Relaxed point defects in Mg4N2O (R3m)

Each is one defect in a periodic cell, named by the atoms that it adds and removes. Nearby atoms may have rearranged, and its site needn't be the most stable one. Unless it was free, the lattice is the bulk crystal's, which may come from another functional.

One O vacancy (Mg36N18O8, charge +2), relaxed in r2SCAN+rVV10:
62
Lattice="-1.7103 -4.9373 8.4671 -3.4206 -3.9498 -8.4671 5.1309 -8.8871 0" pbc="T T T"
N 1.707 -12.836 -8.406
Mg 1.713 -12.839 -5.461
N -1.715 -8.896 -5.419
Mg -1.682 -6.926 -5.378
N -3.425 -5.94 -5.395
N 0.001 -11.854 -5.342
Mg 0.002 -9.851 -5.316
Mg -1.716 -8.88 -3.351
Mg 1.719 -8.873 -3.352
Mg -3.425 -6.218 -3.397
Mg 0.009 -5.933 -3.367
Mg -1.462 -2.812 -3.395
Mg -0.241 -11.714 -3.339
O -0.008 -9.824 -2.888
O 3.43 -9.834 -2.869
O -1.686 -6.929 -2.888
O 1.706 -6.913 -2.9
O 0.024 -3.965 -2.89
Mg -0.028 -15.816 -0.896
Mg -1.752 -12.864 -0.917
Mg -3.43 -9.872 -0.915
Mg 0 -9.83 -0.918
Mg 3.417 -9.844 -0.893
Mg -1.684 -6.921 -0.92
Mg 1.704 -6.912 -0.924
Mg 0.019 -3.971 -0.921
Mg 1.718 -12.844 -0.713
N 0 -11.852 -0.097
N -1.711 -8.883 -0.009
N 1.711 -8.877 0.002
N -3.418 -5.928 -0.037
N 0.004 -5.928 -0.025
N 3.412 -5.936 -0.001
N -1.708 -2.965 -0.04
N 1.704 -2.967 -0.009
Mg -0.062 -13.841 1.018
Mg -1.721 -10.857 0.985
Mg 1.691 -10.804 1.017
Mg -3.394 -7.916 0.996
Mg 0.016 -7.881 1.018
Mg 3.388 -7.883 1.033
Mg -1.64 -4.977 1.017
Mg 1.703 -4.965 1.017
Mg 0.025 -1.992 0.994
N -0.006 -13.817 3.032
N -1.705 -10.868 3.012
N 1.699 -10.864 3.031
N 0.003 -7.892 3.048
N -1.705 -4.942 3.034
Mg 1.693 -14.776 3.09
Mg 3.379 -11.856 3.092
Mg -1.686 -8.91 3.093
N -3.409 -7.89 3.073
Mg -0.004 -11.85 3.152
Mg 1.687 -8.906 3.15
Mg 0.002 -5.927 3.168
Mg 1.698 -10.88 5.114
Mg -0.01 -7.902 5.117
Mg -1.717 -4.935 5.105
O 3.39 -11.879 5.595
O 1.661 -8.91 5.579
O -0.014 -5.919 5.573

One O vacancy (Mg36N18O8, charge +1, atomic moments summing to 0.4 μB), loosely relaxed in r2SCAN+rVV10:
62
Lattice="-1.7103 -4.9373 8.4671 -3.4206 -3.9498 -8.4671 5.1309 -8.8871 0" pbc="T T T"
N 1.707 -12.837 -8.427
Mg 1.708 -12.838 -5.447
N 0 -11.852 -5.382
N -1.715 -8.891 -5.421
Mg -1.696 -6.92 -5.355
N -3.425 -5.93 -5.406
Mg -0.002 -9.859 -5.318
Mg -1.716 -8.887 -3.35
Mg 1.719 -8.883 -3.351
Mg -3.426 -6.096 -3.377
Mg 0.003 -5.929 -3.357
Mg -1.565 -2.875 -3.376
Mg -0.138 -11.773 -3.348
O 3.43 -9.85 -2.874
O -0.006 -9.847 -2.891
O -1.698 -6.928 -2.891
O 1.709 -6.914 -2.901
O 0.018 -3.956 -2.891
Mg -0.017 -15.807 -0.899
Mg -1.732 -12.848 -0.916
Mg -3.428 -9.873 -0.911
Mg -0.003 -9.855 -0.916
Mg 3.416 -9.859 -0.899
Mg -1.697 -6.914 -0.92
Mg 1.702 -6.909 -0.926
Mg 0.006 -3.963 -0.92
Mg 1.714 -12.843 -0.809
N -0.002 -11.85 -0.051
N -1.711 -8.883 -0.017
N 1.709 -8.881 -0.013
N -3.418 -5.931 -0.018
N 0.001 -5.927 -0.027
N 3.414 -5.929 -0.013
N -1.707 -2.965 -0.019
Mg -0.03 -13.828 1.017
Mg -1.715 -10.861 1
Mg 1.697 -10.837 1.017
Mg -3.397 -7.907 1.002
Mg 0.009 -7.89 1.015
Mg 3.391 -7.884 1.02
Mg -1.674 -4.959 1.014
Mg 1.706 -4.953 1.016
Mg 0.015 -1.995 1.002
N -0.004 -13.821 3.04
N -1.709 -10.865 3.03
N 1.704 -10.863 3.04
N -0.001 -7.896 3.045
N -1.708 -4.941 3.038
Mg 1.701 -14.791 3.099
Mg 3.396 -11.855 3.1
Mg -1.699 -8.899 3.114
Mg 1.693 -8.898 3.147
N -3.42 -7.895 3.062
Mg -0.005 -11.849 3.159
Mg -0.001 -5.926 3.157
Mg 1.709 -10.874 5.116
Mg -0.005 -7.898 5.116
Mg -1.714 -4.937 5.107
O 3.402 -11.873 5.593
O 1.681 -8.899 5.577
O -0.01 -5.922 5.577
N -0.005 -7.904 8.451

One N vacancy (Mg36N17O9, charge +3), relaxed in r2SCAN+rVV10:
62
Lattice="-1.7103 -4.9373 8.4671 -3.4206 -3.9498 -8.4671 5.1309 -8.8871 0" pbc="T T T"
N -1.724 -8.909 -5.406
N -3.445 -5.93 -5.42
Mg -1.709 -6.91 -5.348
Mg 1.858 -12.92 -5.151
Mg 0.002 -9.694 -5.127
Mg -0.02 -5.913 -3.364
Mg -1.761 -8.865 -3.298
Mg 1.779 -8.882 -3.309
Mg -3.422 -5.981 -3.326
Mg -1.661 -2.93 -3.326
O 1.696 -12.827 -2.985
O 0.013 -9.885 -2.974
O 1.705 -6.91 -2.951
O 3.44 -9.872 -2.91
O -1.708 -6.909 -2.902
O -0.001 -3.953 -2.902
Mg 0.005 -11.851 -2.602
Mg 0.06 -15.787 -0.956
Mg 3.441 -9.93 -0.956
Mg 1.64 -6.871 -0.974
Mg -1.828 -12.888 -0.925
Mg 1.825 -12.903 -0.925
Mg -3.428 -9.87 -0.909
Mg -0.015 -9.745 -0.923
Mg -1.705 -6.906 -0.914
Mg -0.001 -3.957 -0.913
N 0.004 -11.849 -0.33
N 1.721 -8.867 -0.068
N -1.709 -8.873 -0.023
N -3.41 -5.929 -0.031
N 0.002 -5.925 -0.021
N -1.7 -2.967 -0.033
Mg 3.41 -7.891 0.712
Mg 0 -13.843 0.954
Mg -1.715 -10.859 0.961
Mg 1.728 -10.85 0.955
Mg -3.427 -7.895 1.005
Mg 0.022 -7.863 1.023
Mg -1.677 -4.953 1.019
Mg 1.69 -4.973 1.024
Mg -0.006 -1.969 1.006
N 0.017 -13.833 3.015
N -1.705 -10.865 3.002
N 1.727 -10.869 3.015
N -3.425 -7.872 3.047
N -1.703 -4.939 3.042
Mg 1.731 -14.795 3.125
Mg 3.419 -11.872 3.127
Mg -1.711 -8.89 3.119
N 0.013 -7.875 3.061
Mg -0.012 -11.842 3.201
Mg -0.018 -5.913 3.187
Mg 1.556 -8.977 3.339
Mg -1.709 -4.936 5.117
Mg 1.738 -10.922 5.158
Mg -0.044 -7.865 5.169
O 1.727 -8.892 5.492
O 3.428 -11.864 5.556
O -0.017 -5.914 5.584
N 3.404 -13.813 8.449
N 1.7 -10.878 8.397
N -0.01 -7.906 8.443

One N vacancy (Mg36N17O9, charge +2, atomic moments summing to 0.4 μB), loosely relaxed in r2SCAN+rVV10:
62
Lattice="-1.7103 -4.9373 8.4671 -3.4206 -3.9498 -8.4671 5.1309 -8.8871 0" pbc="T T T"
N -1.709 -8.914 -5.407
Mg -1.711 -6.913 -5.366
N -3.439 -5.907 -5.423
Mg 1.754 -12.86 -5.189
Mg 0 -9.816 -5.182
Mg -0.015 -5.915 -3.375
Mg -1.736 -8.865 -3.323
Mg 1.752 -8.883 -3.338
Mg -3.413 -5.962 -3.346
Mg -1.672 -2.947 -3.345
O 1.704 -12.831 -2.949
O 0.011 -9.883 -2.942
O 3.428 -9.876 -2.913
O -1.706 -6.907 -2.893
O 1.707 -6.91 -2.94
O -0.001 -3.954 -2.891
Mg 0.006 -11.851 -2.64
Mg 0.04 -15.79 -0.956
Mg 3.433 -9.911 -0.954
Mg 1.662 -6.884 -0.963
Mg -1.817 -12.889 -0.915
Mg 1.808 -12.892 -0.913
Mg -3.426 -9.87 -0.918
Mg -0.008 -9.755 -0.915
Mg -1.706 -6.908 -0.909
Mg -0.001 -3.954 -0.908
N -0.002 -11.847 -0.297
N 1.722 -8.867 -0.056
N -1.709 -8.875 -0.019
N -3.413 -5.928 -0.029
N 0.004 -5.926 -0.021
N -1.703 -2.964 -0.03
N 1.701 -2.968 -0.02
Mg 3.417 -7.895 0.791
Mg -0.005 -13.848 0.972
Mg -1.711 -10.861 0.968
Mg 1.729 -10.844 0.973
Mg -3.434 -7.899 1.009
Mg 0.026 -7.864 1.031
Mg -1.679 -4.952 1.028
Mg 1.694 -4.975 1.031
Mg -0.007 -1.96 1.009
N -0.004 -13.841 3.021
N -1.704 -10.865 3.002
N 1.722 -10.849 3.021
N -3.441 -7.891 3.044
N -1.707 -4.938 3.049
Mg 1.72 -14.804 3.128
Mg 3.419 -11.86 3.129
Mg -1.709 -8.887 3.101
N 0.025 -7.887 3.061
Mg -0.003 -11.848 3.187
Mg -0.012 -5.918 3.189
Mg 1.66 -8.915 3.285
Mg 1.728 -10.897 5.129
Mg -0.03 -7.887 5.144
Mg -1.711 -4.935 5.119
O 1.724 -8.89 5.526
O 3.427 -11.852 5.553
O -0.006 -5.92 5.576
N 3.409 -13.815 8.433
N 1.701 -10.88 8.41

One Mg vacancy (Mg35N18O9, charge -1, atomic moments summing to 0.7 μB), loosely relaxed in r2SCAN+rVV10:
62
Lattice="-1.7103 -4.9373 8.4671 -3.4206 -3.9498 -8.4671 5.1309 -8.8871 0" pbc="T T T"
N -0.046 -11.831 -5.66
N -1.681 -8.91 -5.436
Mg -1.721 -6.905 -5.404
N -3.44 -5.875 -5.399
Mg 1.601 -12.76 -4.993
Mg 0.037 -9.947 -5.023
Mg -0.025 -5.907 -3.36
Mg -1.735 -8.855 -3.342
Mg 1.735 -8.854 -3.302
Mg -3.381 -5.953 -3.309
Mg -1.657 -2.976 -3.312
O 1.901 -12.94 -2.905
O 3.455 -9.873 -2.922
O -0.008 -9.646 -2.938
O -1.71 -6.919 -2.853
O 1.684 -6.896 -2.924
O 0.009 -3.945 -2.849
Mg 0.024 -15.781 -0.956
Mg -1.666 -12.807 -1.025
Mg 1.66 -12.804 -0.98
Mg -0.001 -9.925 -1.026
Mg 3.418 -9.9 -0.956
Mg 1.666 -6.885 -0.968
Mg -3.41 -9.878 -0.902
Mg -1.705 -6.933 -0.872
Mg 0.023 -3.94 -0.87
N 1.712 -8.892 -0.137
N 1.698 -14.816 -0.019
N -3.405 -11.836 0.017
N -0.003 -11.845 -0.005
N 3.422 -11.83 -0.016
N -1.711 -8.903 0.012
N 0.01 -5.927 0.011
Mg 3.406 -7.89 0.853
Mg -0.036 -13.839 1.026
Mg -1.675 -10.878 0.993
Mg 1.706 -10.818 1.026
Mg 0.072 -7.973 0.995
Mg -3.497 -7.911 1.037
Mg 1.814 -4.961 0.993
Mg -1.75 -4.91 1.002
Mg -0.026 -1.894 1.034
N -1.721 -10.854 3.034
N 0.031 -7.91 3.031
Mg 0.012 -5.932 3.047
N -1.697 -4.939 3.04
N -0.005 -13.831 3.062
N 1.714 -10.852 3.062
Mg -1.721 -8.878 3.064
N -3.464 -7.902 3.068
Mg 1.707 -14.804 3.18
Mg -0.003 -11.847 3.166
Mg 3.412 -11.844 3.18
Mg 1.779 -8.878 3.44
Mg -0.042 -7.889 5.122
Mg -1.676 -4.952 5.119
Mg 1.694 -10.894 5.164
O 3.439 -11.871 5.545
O 1.505 -8.991 5.531
O 0.002 -5.923 5.594
N 1.718 -10.858 8.333
N -1.713 -4.932 8.372

One interstitial O atom (Mg36N18O10, charge -2), relaxed in r2SCAN+rVV10:
64
Lattice="-1.7103 -4.9373 8.4671 -3.4206 -3.9498 -8.4671 5.1309 -8.8871 0" pbc="T T T"
N -1.745 -8.868 -5.538
Mg -1.693 -6.898 -5.516
N -3.415 -5.964 -5.508
N 0.031 -11.834 -5.401
Mg -0.043 -9.851 -5.262
Mg 1.709 -12.889 -5.232
Mg -1.826 -8.822 -3.466
Mg -3.417 -6.063 -3.438
Mg 0.159 -11.76 -3.284
Mg 1.713 -9.076 -3.282
Mg -0.038 -5.955 -3.326
Mg -1.876 -2.866 -3.256
O -0.236 -9.741 -3.054
O 1.701 -13.109 -3.036
O 1.705 -6.956 -2.9
O -1.733 -6.937 -2.874
O -0.031 -3.933 -2.892
O 1.705 -10.857 -2.043
Mg 1.689 -12.658 -1.05
Mg 0.143 -9.959 -1.072
Mg 3.257 -9.945 -1.05
Mg 0.013 -15.808 -0.913
Mg -1.682 -12.819 -0.916
Mg -3.4 -9.843 -0.908
Mg -1.729 -6.948 -0.908
Mg 1.706 -6.949 -0.916
Mg -0.019 -3.94 -0.912
N -1.702 -8.893 0
N -3.423 -5.936 -0.021
N -0.005 -5.938 -0.048
N -0.042 -11.873 0.065
N 1.707 -8.841 0.066
N -1.683 -2.98 0.064
Mg 1.738 -4.953 0.925
Mg -1.77 -4.939 0.942
Mg -0.03 -1.924 0.941
Mg 0.042 -13.828 1.025
Mg -1.629 -10.812 1.007
Mg 1.664 -10.835 1.024
Mg -0.005 -7.997 1.007
Mg 3.443 -7.934 1.024
Mg -3.442 -7.888 1.067
Mg 3.41 -11.844 2.952
Mg -0.004 -5.949 2.951
N -1.673 -4.924 2.959
N 0.002 -13.861 3.067
N 1.7 -10.857 3.066
N -1.698 -10.849 3.062
N -3.452 -7.883 3.095
N -0.006 -7.918 3.062
Mg 1.755 -14.786 3.237
Mg -0.005 -11.889 3.233
Mg 1.74 -8.866 3.232
Mg -1.751 -8.866 3.259
Mg -1.587 -4.872 5.029
Mg 1.753 -10.888 5.143
Mg 0.005 -7.853 5.141
O 1.945 -14.67 5.429
O 3.447 -11.865 5.589
O 1.742 -8.864 5.567
O 0.009 -5.895 5.593
N 1.714 -10.866 8.391
N 0.009 -7.89 8.419
N -1.705 -4.932 8.443

One interstitial N atom (Mg36N19O9, charge +3), loosely relaxed in r2SCAN+rVV10:
64
Lattice="-1.7103 -4.9373 8.4671 -3.4206 -3.9498 -8.4671 5.1309 -8.8871 0" pbc="T T T"
N 1.714 -12.827 -8.399
N -0.117 -11.925 -5.368
N -1.649 -8.866 -5.421
N -3.378 -5.895 -5.406
Mg -1.715 -6.916 -5.318
Mg 1.564 -12.883 -5.202
Mg -0.131 -9.996 -5.107
N 2.153 -10.58 -4.857
Mg -1.73 -8.834 -3.278
Mg -3.401 -5.955 -3.31
Mg -0.045 -5.947 -3.269
Mg -0.063 -11.932 -3.248
Mg 1.77 -9.032 -3.105
Mg -1.795 -2.829 -3.108
O 1.679 -7.03 -2.97
O -0.086 -3.895 -3.018
O 1.697 -12.859 -2.879
O -0.032 -9.912 -2.903
O -1.733 -6.902 -2.818
O 3.513 -9.806 -2.716
Mg -1.774 -12.827 -0.952
Mg -3.43 -9.887 -0.952
Mg 0.087 -3.875 -1.032
Mg -0.055 -15.873 -0.933
Mg 1.742 -12.88 -0.862
Mg -0.043 -9.891 -0.893
Mg 1.689 -6.941 -0.942
Mg 3.457 -9.843 -0.801
Mg -1.713 -6.857 -0.847
N 0.058 -5.878 -0.119
N -1.658 -2.942 -0.087
N -0.028 -11.9 -0.02
N -1.747 -8.873 0.014
N 1.676 -8.906 -0.028
N 1.709 -14.806 0.164
Mg -0.132 -13.859 0.858
Mg -3.473 -7.97 0.901
Mg -1.71 -10.859 1.032
Mg 1.673 -10.902 1.025
Mg -0.017 -7.914 1.021
Mg 1.754 -4.957 0.993
Mg -1.298 -4.71 0.953
Mg 0.056 -1.947 1.022
Mg 3.35 -7.904 1.058
Mg 2.014 -14.591 2.299
N -0.085 -7.887 3.044
N -1.559 -4.853 2.966
N 0.154 -14.297 3.066
N 1.657 -10.974 3.064
N -1.725 -10.867 3.081
N -3.758 -7.48 3.081
Mg 3.448 -11.788 3.19
Mg 1.586 -8.975 3.204
Mg 0.072 -5.924 3.196
Mg -0.057 -11.897 3.314
Mg -1.741 -8.903 3.301
Mg -1.735 -4.955 5.037
Mg -0.018 -7.864 5.119
Mg 1.705 -10.926 5.167
O -0.004 -5.909 5.536
O 3.435 -11.864 5.564
O 1.623 -8.943 5.55
N 1.691 -10.892 8.405
N 0.008 -7.886 8.425

One interstitial N atom (Mg36N19O9, charge -1), loosely relaxed in r2SCAN+rVV10:
64
Lattice="-1.7103 -4.9373 8.4671 -3.4206 -3.9498 -8.4671 5.1309 -8.8871 0" pbc="T T T"
N -0.035 -11.833 -5.435
Mg -0.029 -9.858 -5.434
N -1.739 -8.871 -5.434
N -3.429 -5.908 -5.412
Mg -1.734 -6.893 -5.298
Mg 1.684 -12.82 -5.183
Mg -0.068 -11.813 -3.374
Mg -1.717 -8.884 -3.368
Mg 1.644 -8.846 -3.375
Mg -3.501 -5.968 -3.384
Mg -0.006 -5.939 -3.348
Mg -1.738 -2.945 -3.119
O 1.561 -12.888 -3.008
O 3.39 -9.718 -3.012
O 0.075 -3.993 -2.98
O -0.035 -9.855 -2.879
O -1.74 -6.916 -2.915
O 1.695 -6.898 -2.882
Mg 1.622 -12.863 -1.022
Mg 3.399 -9.778 -1.027
Mg -0.041 -3.929 -0.97
N -1.798 -2.905 -1.009
Mg -0.023 -15.785 -0.875
Mg -1.735 -12.83 -0.906
Mg -0.013 -9.867 -0.917
Mg -3.449 -9.841 -0.936
Mg -1.754 -6.906 -0.94
Mg 1.69 -6.893 -0.904
N -0.036 -5.924 -0.052
N 1.685 -14.809 -0.038
N -0.024 -11.839 -0.027
N -1.733 -8.873 -0.037
N 1.692 -8.87 -0.027
N 3.396 -5.91 0.013
N 3.457 -11.877 0.572
Mg 0.029 -13.795 1.019
Mg -1.739 -10.834 1.013
Mg 1.678 -10.842 0.998
Mg -0.038 -7.889 1.011
Mg 3.411 -7.931 1.02
Mg -1.756 -5.023 1.039
Mg 1.641 -4.898 1.001
Mg 0.048 -1.897 1.037
Mg -3.445 -7.888 1.075
Mg 3.405 -11.842 2.832
N -0.031 -13.802 3.03
N -1.734 -10.851 3.037
N 1.683 -10.845 3.046
N -0.023 -7.886 3.035
Mg -0.022 -11.826 3.125
Mg 1.679 -8.879 3.117
N -3.45 -7.882 3.116
N -1.728 -4.94 3.055
Mg -0.027 -5.915 3.17
Mg 1.681 -14.798 3.283
Mg -1.747 -8.868 3.264
Mg 1.729 -10.87 5.09
Mg 0.01 -7.888 5.118
Mg -1.709 -4.846 5.082
O 1.69 -8.88 5.585
O -0.011 -5.898 5.556
O 3.388 -11.831 5.655
N 3.401 -13.804 8.431
N -0.018 -7.872 8.414

One interstitial N atom (Mg36N19O9, charge -3), loosely relaxed in r2SCAN+rVV10:
64
Lattice="-1.7103 -4.9373 8.4671 -3.4206 -3.9498 -8.4671 5.1309 -8.8871 0" pbc="T T T"
N -1.753 -8.862 -5.54
Mg -1.681 -6.893 -5.496
N -3.404 -5.972 -5.506
N 0.042 -11.83 -5.371
Mg 1.714 -12.899 -5.185
Mg -0.049 -9.845 -5.215
Mg -1.857 -8.802 -3.47
Mg -3.437 -6.102 -3.452
Mg -0.025 -5.967 -3.292
Mg 0.206 -11.736 -3.249
Mg 1.714 -9.121 -3.25
Mg -1.934 -2.833 -3.226
O 1.71 -13.177 -3.05
O -0.295 -9.704 -3.07
O -1.742 -6.938 -2.865
O 1.716 -6.947 -2.865
O -0.02 -3.938 -2.872
N 1.7 -10.855 -2.028
Mg 0.152 -9.96 -1.082
Mg 1.682 -12.638 -1.049
Mg 3.235 -9.948 -1.049
Mg 0.014 -15.807 -0.885
Mg -1.659 -12.814 -0.882
Mg -3.398 -9.829 -0.899
Mg -1.737 -6.954 -0.9
Mg 1.715 -6.965 -0.884
Mg -0.038 -3.927 -0.89
N -5.113 -8.872 0.004
N -1.704 -8.889 0.015
N -3.423 -5.946 0.003
N -0.012 -5.939 -0.048
N -0.069 -11.893 0.18
N 1.713 -8.801 0.177
N -1.658 -2.993 0.198
Mg 1.737 -4.951 0.932
Mg -1.629 -10.795 1.037
Mg 1.648 -10.822 1.014
Mg -0.016 -8 1.038
Mg -1.773 -4.969 0.954
Mg -0.003 -1.904 0.952
Mg 0.042 -13.836 1.063
Mg -3.437 -7.889 1.09
Mg 3.452 -7.928 1.064
Mg 3.416 -11.845 2.819
Mg -0.002 -5.959 2.971
N -1.66 -4.925 2.962
N 0.007 -13.869 3.095
N 1.71 -10.861 3.074
N -1.694 -10.841 3.096
N -3.451 -7.881 3.107
N -0.009 -7.923 3.097
Mg 0.001 -11.895 3.216
Mg 1.752 -8.865 3.22
Mg 1.768 -14.783 3.283
Mg -1.759 -8.858 3.331
Mg -1.565 -4.834 5.016
Mg 1.767 -10.893 5.142
Mg 0.024 -7.855 5.176
O 2.004 -14.64 5.417
O 3.448 -11.864 5.634
O 1.743 -8.873 5.603
O 0.007 -5.884 5.603
N 1.719 -10.867 8.423
N 0.008 -7.881 8.42

One interstitial N atom (Mg36N19O9, charge +2, atomic moments summing to 0.7 μB), loosely relaxed in r2SCAN+rVV10:
64
Lattice="-1.7103 -4.9373 8.4671 -3.4206 -3.9498 -8.4671 5.1309 -8.8871 0" pbc="T T T"
N 1.713 -12.826 -8.404
N -0.166 -11.949 -5.401
N -1.629 -8.871 -5.426
N -3.369 -5.869 -5.41
Mg 1.57 -12.831 -5.282
Mg -1.711 -6.913 -5.324
Mg -0.085 -10.01 -5.165
N 2.165 -10.598 -4.805
Mg -0.066 -11.936 -3.295
Mg -1.697 -8.843 -3.295
Mg -3.392 -5.915 -3.329
Mg -0.035 -5.934 -3.279
Mg 1.808 -9.064 -3.192
Mg -1.813 -2.786 -3.187
O 1.675 -7.043 -2.965
O -0.098 -3.887 -2.992
O 1.693 -12.842 -2.856
O -0.015 -9.922 -2.904
O -1.732 -6.9 -2.828
O 3.559 -9.78 -2.691
Mg 1.678 -6.959 -0.95
Mg 0.054 -3.874 -1.013
Mg -0.053 -15.867 -0.93
Mg 1.731 -12.872 -0.855
Mg -1.762 -12.832 -0.939
Mg -3.425 -9.877 -0.945
Mg -0.026 -9.899 -0.904
Mg -1.721 -6.87 -0.854
Mg 3.451 -9.848 -0.793
N 0.047 -5.888 -0.113
N -0.032 -11.904 0.005
N -1.744 -8.879 0.01
N 1.666 -8.914 -0.011
N -1.671 -2.938 -0.047
N 1.727 -14.8 0.178
Mg -0.122 -13.886 0.905
Mg -3.482 -7.956 0.934
Mg -1.701 -10.855 1.043
Mg 1.668 -10.913 1.04
Mg -0.034 -7.921 1.026
Mg 3.323 -7.907 1.049
Mg 1.744 -4.955 0.986
Mg -1.354 -4.744 0.955
Mg 0.055 -1.953 1.022
Mg 2.006 -14.608 2.423
N 0.132 -14.242 3.05
N -0.11 -7.891 3.047
N -1.534 -4.837 2.977
N 1.646 -10.985 3.073
N -1.717 -10.851 3.087
N -3.684 -7.553 3.067
Mg 3.455 -11.77 3.181
Mg 1.555 -8.99 3.183
Mg 0.087 -5.926 3.194
Mg -0.059 -11.946 3.303
Mg -1.811 -8.86 3.303
Mg -1.699 -4.933 5.05
Mg -0.029 -7.873 5.117
Mg 1.697 -10.929 5.164
O 0.021 -5.909 5.541
O 3.45 -11.841 5.568
O 1.618 -8.943 5.563
N 1.684 -10.898 8.396
N 0.004 -7.884 8.422

One interstitial Mg atom (Mg37N18O9, charge +2), loosely relaxed in r2SCAN+rVV10:
64
Lattice="-1.7103 -4.9373 8.4671 -3.4206 -3.9498 -8.4671 5.1309 -8.8871 0" pbc="T T T"
N 1.707 -12.816 -8.424
N 0.014 -9.881 -8.436
Mg 1.707 -10.858 -6.293
N 0.089 -11.796 -5.466
N -1.77 -8.851 -5.392
N -3.426 -5.997 -5.402
Mg -1.702 -6.906 -5.332
Mg 1.706 -13.005 -5.136
Mg -0.148 -9.789 -5.108
Mg -0.007 -5.922 -3.357
Mg 0.012 -11.853 -3.287
Mg 1.72 -8.895 -3.289
Mg -1.789 -8.84 -3.292
Mg -3.431 -6.02 -3.312
Mg -1.71 -2.961 -3.319
O 1.719 -12.875 -2.952
O -0.026 -9.859 -2.961
O 3.459 -9.86 -2.954
O -1.703 -6.892 -2.872
O 1.715 -6.918 -2.949
O -0.015 -3.941 -2.946
Mg 1.746 -12.851 -0.955
Mg -1.754 -12.835 -0.96
Mg -0.021 -9.862 -0.97
Mg 3.452 -9.898 -0.957
Mg 1.686 -6.875 -0.957
Mg -0.012 -15.792 -0.86
Mg -3.435 -9.92 -0.916
Mg -1.677 -6.877 -0.919
Mg 0.005 -3.952 -0.935
N 0.002 -11.824 -0.13
N -1.685 -8.9 -0.078
N 1.691 -8.901 -0.13
N -1.707 -2.963 -0.07
N 1.692 -14.821 0.045
N 0.007 -5.918 -0.035
Mg 0.002 -13.6 0.933
Mg -3.238 -8.005 0.934
Mg 3.227 -8.009 0.935
Mg -1.689 -10.86 0.989
Mg 1.695 -10.852 0.965
Mg 0.012 -7.918 0.989
Mg -1.699 -4.93 1.03
Mg 1.715 -4.939 1.035
Mg 0.003 -1.986 1.029
N -0.001 -13.925 3
N -1.704 -10.859 3.024
N 1.704 -10.858 3.01
N 0.001 -7.905 3.023
N -3.51 -7.847 2.995
Mg 3.404 -11.839 3.103
Mg 0 -5.934 3.137
N -1.648 -4.895 3.066
Mg -0.003 -11.865 3.207
Mg -1.729 -8.876 3.175
Mg 1.724 -8.876 3.204
Mg 1.855 -14.722 3.329
Mg 1.731 -10.873 5.106
Mg -0.006 -7.893 5.109
Mg -1.631 -4.879 5.156
O 1.717 -8.887 5.514
O 3.405 -11.839 5.632
O -0.012 -5.94 5.597
N 0 -7.909 8.429

O in place of one Mg atom (Mg35N18O10, charge +2), loosely relaxed in r2SCAN+rVV10:
63
Lattice="-1.7103 -4.9373 8.4671 -3.4206 -3.9498 -8.4671 5.1309 -8.8871 0" pbc="T T T"
N 0.07 -11.862 -5.954
N -1.719 -8.9 -5.43
N -3.444 -5.93 -5.408
Mg -1.704 -6.904 -5.313
Mg -0.002 -9.798 -5.193
Mg 1.81 -12.893 -5.141
Mg -1.748 -8.871 -3.345
Mg 1.762 -8.893 -3.305
Mg -3.46 -5.997 -3.298
Mg 0.007 -5.928 -3.314
Mg -1.661 -2.89 -3.295
O 1.707 -12.832 -2.967
O -0.011 -9.915 -3.008
O -1.716 -6.916 -2.904
O 1.729 -6.917 -2.912
O 0.008 -3.942 -2.903
O 3.431 -9.847 -2.829
Mg 0.025 -11.862 -2.621
Mg -1.825 -12.818 -0.965
Mg -3.384 -9.895 -0.958
Mg -0.072 -9.783 -0.966
Mg 1.825 -12.905 -0.906
Mg 1.778 -6.952 -0.875
Mg -1.714 -6.908 -0.913
Mg -0.007 -3.941 -0.91
Mg -0.097 -15.853 -0.828
Mg 3.421 -9.762 -0.831
N -0.004 -11.848 -0.33
N -5.025 -8.948 -0.071
N 1.591 -8.93 -0.132
N -1.719 -8.885 -0.039
N -3.419 -5.94 0.006
N 0.01 -5.926 -0.027
N -1.704 -2.951 0.007
Mg -0.031 -13.821 0.946
Mg 1.681 -10.838 0.945
Mg -1.718 -10.854 0.989
Mg -3.421 -7.931 1.002
Mg 0.009 -7.887 0.989
Mg -1.668 -4.954 1.015
Mg 1.705 -4.945 0.997
Mg 0.024 -1.96 1
O 3.476 -7.909 1.282
N -0.008 -13.831 3.016
N -1.699 -10.866 3.027
N 1.714 -10.845 3.015
N 0.014 -7.885 3.031
Mg 1.709 -14.792 3.06
Mg 3.401 -11.857 3.071
N -3.426 -7.877 3.06
N -1.713 -4.934 3.053
Mg 0.004 -11.849 3.22
Mg -1.71 -8.894 3.158
Mg 1.655 -8.916 3.246
Mg -0.017 -5.914 3.157
Mg -0.024 -7.876 5.115
Mg -1.726 -4.928 5.14
Mg 1.744 -10.89 5.158
O 1.742 -8.852 5.464
O 0.001 -5.925 5.541
O 3.402 -11.869 5.639
N 1.684 -10.735 8.342
N -0.003 -7.889 8.428
